Relaxed structures from a DFT study of these cases:
- a top Cu atom (originally bonded to 3 O) carrying 2 acac (the surface has 2 H on its O atoms) on bare CuO(111)
- a top Cu atom (originally bonded to 3 O) carrying 1 acac (the surface has 1 H on its O atoms) on bare CuO(111)
- the etch reaction CuO(s) + 2 Hacac(g) → Cu(acac)2(g) + H2O(g) of bulk CuO (P21/c)
- the reaction Cu(acac)* + Hacac(g) → Cu(acac)2* + H* (on O) at a top Cu atom (originally bonded to 3 O) on bare CuO(111)
- the reaction Cu(acac)2* + 2 H* (on O) → Cu vacancy holding 2 H + Cu(acac)2(g) at a top Cu atom (originally bonded to 3 O) on bare CuO(111)
- the reaction Cu* + 2 Hacac(g) → Cu vacancy holding 2 H + Cu(acac)2(g) at a top Cu atom (originally bonded to 3 O) on bare CuO(111)

They can include metastable forms and reference structures, such as a clean host or a free molecule. Learned potentials proposed many of the starting structures, and made any amorphous part.

A slab (Cu63H2O64, net moment 1 μB), relaxed in r2SCAN+rVV10 with the first 32 atoms held:
129
Lattice="11.4928 0 0 -4.6043 12.0532 0 0 0 27.5" pbc="T T F"
O -0.957 4.084 6
O 1.908 4.104 6.036
O 4.789 4.084 6
O 7.654 4.104 6.036
O -3.258 10.11 6.002
O -0.391 10.13 6.024
O 2.489 10.11 6.002
O 5.355 10.13 6.024
Cu 0.477 5.282 6.406
Cu 3.379 5.284 6.414
Cu 6.224 5.282 6.406
Cu 9.125 5.284 6.414
Cu -1.823 11.306 6.404
Cu 1.077 11.31 6.412
Cu 3.924 11.306 6.404
Cu 6.823 11.31 6.412
Cu 1.653 2.388 6.542
Cu 4.533 2.367 6.522
Cu 7.399 2.388 6.542
Cu 10.28 2.367 6.522
Cu -0.644 8.418 6.542
Cu 2.236 8.392 6.523
Cu 5.103 8.418 6.542
Cu 7.982 8.392 6.523
O 1.373 0.529 6.86
O 4.236 0.52 6.859
O 7.12 0.529 6.86
O 9.982 0.52 6.859
O 1.934 6.548 6.859
O 7.68 6.548 6.859
O -0.93 6.558 6.861
O 4.816 6.558 6.861
O 4.568 2.587 8.438
O 10.322 2.586 8.438
O 2.304 8.606 8.439
O 8.048 8.602 8.442
O 7.42 2.541 8.474
O 1.675 2.564 8.466
O -0.592 8.587 8.464
O 5.148 8.586 8.465
Cu 1.41 0.715 8.822
Cu 4.285 0.749 8.81
Cu 7.153 0.69 8.846
Cu 10.025 0.749 8.809
Cu -0.889 6.743 8.828
Cu 4.849 6.745 8.83
Cu 1.982 6.777 8.82
Cu 7.726 6.765 8.813
Cu 0.263 3.791 8.892
Cu 3.11 3.773 8.869
Cu 6.008 3.777 8.892
Cu 8.857 3.756 8.873
Cu -2.007 9.81 8.888
Cu 0.846 9.788 8.891
Cu 3.733 9.805 8.913
Cu 6.585 9.79 8.866
O 5.172 10.994 9.348
O -1.2 4.946 9.363
O 4.552 4.947 9.364
O 1.697 4.973 9.36
O 7.441 4.953 9.361
O 2.28 10.949 9.42
O -3.468 10.967 9.356
O -0.575 10.996 9.352
O 1.472 1.026 10.745
O 4.334 1.011 10.749
O 10.066 1.01 10.747
O 7.771 7.013 10.748
O 7.212 1.009 10.763
O 2.026 7.029 10.763
O -0.816 7.056 10.75
O 4.903 7.06 10.753
Cu 0.007 2.186 11.212
Cu 2.912 2.204 11.232
Cu 5.769 2.184 11.218
Cu -2.285 8.207 11.206
Cu 3.439 8.239 11.237
Cu 6.355 8.225 11.233
Cu 0.631 8.26 11.235
Cu 8.646 2.2 11.25
Cu 1.757 5.22 11.299
Cu 7.5 5.2 11.289
Cu -1.12 5.256 11.284
Cu 4.635 5.258 11.284
Cu -3.407 11.278 11.277
Cu -0.521 11.251 11.285
Cu 5.217 11.251 11.284
Cu 2.338 11.237 11.374
O 4.353 3.408 11.647
O 7.794 9.431 11.64
O 1.447 3.379 11.674
O 10.086 3.407 11.657
O -0.855 9.421 11.656
O 2.045 9.409 11.746
O 4.904 9.421 11.661
O 7.186 3.36 11.759
O 7.603 5.527 13.232
O -3.343 11.47 13.246
O -0.468 11.476 13.233
O 5.301 11.482 13.235
O 2.437 11.679 13.213
O -1.083 5.441 13.257
O 1.833 5.416 13.262
O 4.719 5.427 13.255
H 1.918 8.624 13.532
Cu -1.343 3.582 13.587
Cu 1.535 3.582 13.591
Cu 4.417 3.571 13.569
Cu -3.631 9.623 13.561
Cu -0.768 9.632 13.561
Cu 4.94 9.644 13.568
Cu -0.14 0.687 13.718
Cu 2.705 0.68 13.698
Cu 5.584 0.691 13.692
Cu 8.486 0.724 13.673
Cu 7.328 3.759 13.695
Cu 0.375 6.678 13.676
Cu 3.306 6.682 13.696
Cu 6.136 6.75 13.684
Cu -2.455 6.753 13.69
O 1.298 1.872 14.131
O 4.177 1.859 14.12
O 9.926 1.868 14.137
O 1.848 7.832 14.104
O -1.016 7.912 14.09
O 4.716 7.916 14.088
O 7.618 7.913 14.095
O 7.047 2.012 14.38
H 7.056 1.991 15.346

A slab (Cu63H2O64, net moment 1 μB), relaxed in r2SCAN+rVV10 with the first 32 atoms held:
129
Lattice="11.4928 0 0 -4.6043 12.0532 0 0 0 27.5" pbc="T T F"
O -0.957 4.084 6
O 1.908 4.104 6.036
O 4.789 4.084 6
O 7.654 4.104 6.036
O -3.258 10.11 6.002
O -0.391 10.13 6.024
O 2.489 10.11 6.002
O 5.355 10.13 6.024
Cu 0.477 5.282 6.406
Cu 3.379 5.284 6.414
Cu 6.224 5.282 6.406
Cu 9.125 5.284 6.414
Cu -1.823 11.306 6.404
Cu 1.077 11.31 6.412
Cu 3.924 11.306 6.404
Cu 6.823 11.31 6.412
Cu 1.653 2.388 6.542
Cu 4.533 2.367 6.522
Cu 7.399 2.388 6.542
Cu 10.28 2.367 6.522
Cu -0.644 8.418 6.542
Cu 2.236 8.392 6.523
Cu 5.103 8.418 6.542
Cu 7.982 8.392 6.523
O 1.373 0.529 6.86
O 4.236 0.52 6.859
O 7.12 0.529 6.86
O 9.982 0.52 6.859
O 1.934 6.548 6.859
O 7.68 6.548 6.859
O -0.93 6.558 6.861
O 4.816 6.558 6.861
O 4.562 2.576 8.445
O 10.304 2.585 8.441
O 2.307 8.604 8.44
O 8.052 8.611 8.436
O 1.664 2.557 8.468
O 7.411 2.569 8.463
O -0.593 8.579 8.471
O 5.156 8.585 8.464
Cu 1.378 0.71 8.828
Cu 4.243 0.732 8.82
Cu 7.122 0.719 8.816
Cu 9.995 0.748 8.812
Cu -0.879 6.739 8.835
Cu 4.875 6.745 8.829
Cu 2.012 6.768 8.815
Cu 7.758 6.782 8.82
Cu 0.253 3.785 8.89
Cu 3.104 3.765 8.869
Cu 5.999 3.791 8.888
Cu 8.847 3.776 8.866
Cu -2.009 9.8 8.909
Cu 0.841 9.783 8.893
Cu 3.741 9.807 8.892
Cu 6.588 9.789 8.875
O -1.202 4.947 9.364
O 1.689 4.967 9.353
O 4.543 4.951 9.355
O 7.435 4.982 9.352
O -3.47 10.962 9.379
O -0.586 10.968 9.399
O 2.286 10.966 9.353
O 5.174 10.99 9.357
O 4.207 1.004 10.749
O 7.114 1.05 10.726
O 1.369 1.034 10.752
O 9.964 1.008 10.751
O -0.766 7.034 10.773
O 2.111 7.003 10.761
O 7.871 7.037 10.765
O 4.988 7.052 10.755
Cu -0.096 2.183 11.213
Cu 2.803 2.213 11.233
Cu 5.643 2.191 11.209
Cu 8.544 2.217 11.222
Cu 0.694 8.205 11.205
Cu 6.449 8.229 11.249
Cu -1.179 5.244 11.287
Cu 1.705 5.216 11.29
Cu 7.443 5.241 11.28
Cu 4.579 5.267 11.272
Cu -2.163 8.227 11.303
Cu 3.524 8.21 11.263
Cu -0.596 11.235 11.341
Cu 5.193 11.248 11.297
Cu -3.406 11.283 11.304
Cu 2.37 11.288 11.274
O 4.233 3.425 11.646
O 9.982 3.403 11.644
O 1.334 3.393 11.672
O 7.078 3.405 11.665
O -3.591 9.432 11.674
O 2.102 9.426 11.663
O 4.98 9.403 11.678
O -0.667 9.373 11.907
Cu 0.91 10.142 13.06
O 4.528 5.484 13.23
O 7.385 5.482 13.227
O -0.365 11.629 13.236
O 2.31 11.572 13.22
O -1.238 5.388 13.261
O 1.69 5.453 13.256
O -3.368 11.469 13.274
O 5.211 11.483 13.254
Cu 10.051 3.532 13.574
Cu 1.451 3.594 13.588
Cu 4.278 3.634 13.573
Cu 7.191 3.647 13.583
Cu 7.77 9.627 13.581
Cu 4.843 9.651 13.579
Cu -0.183 0.671 13.714
Cu 2.686 0.694 13.737
Cu 8.391 0.71 13.701
Cu 5.583 0.869 13.709
Cu 0.197 6.595 13.736
Cu 3.122 6.74 13.693
Cu 8.826 6.67 13.718
Cu 5.949 6.756 13.685
H -1.121 8.572 13.735
O 9.887 1.833 14.13
O 1.248 1.877 14.11
O 1.6 7.914 14.117
O 4.528 7.942 14.123
O 7.428 7.915 14.06
O 4.1 1.952 14.172
O 7.045 1.96 14.187
O -1.207 7.774 14.285
H 1.6 8.159 15.051
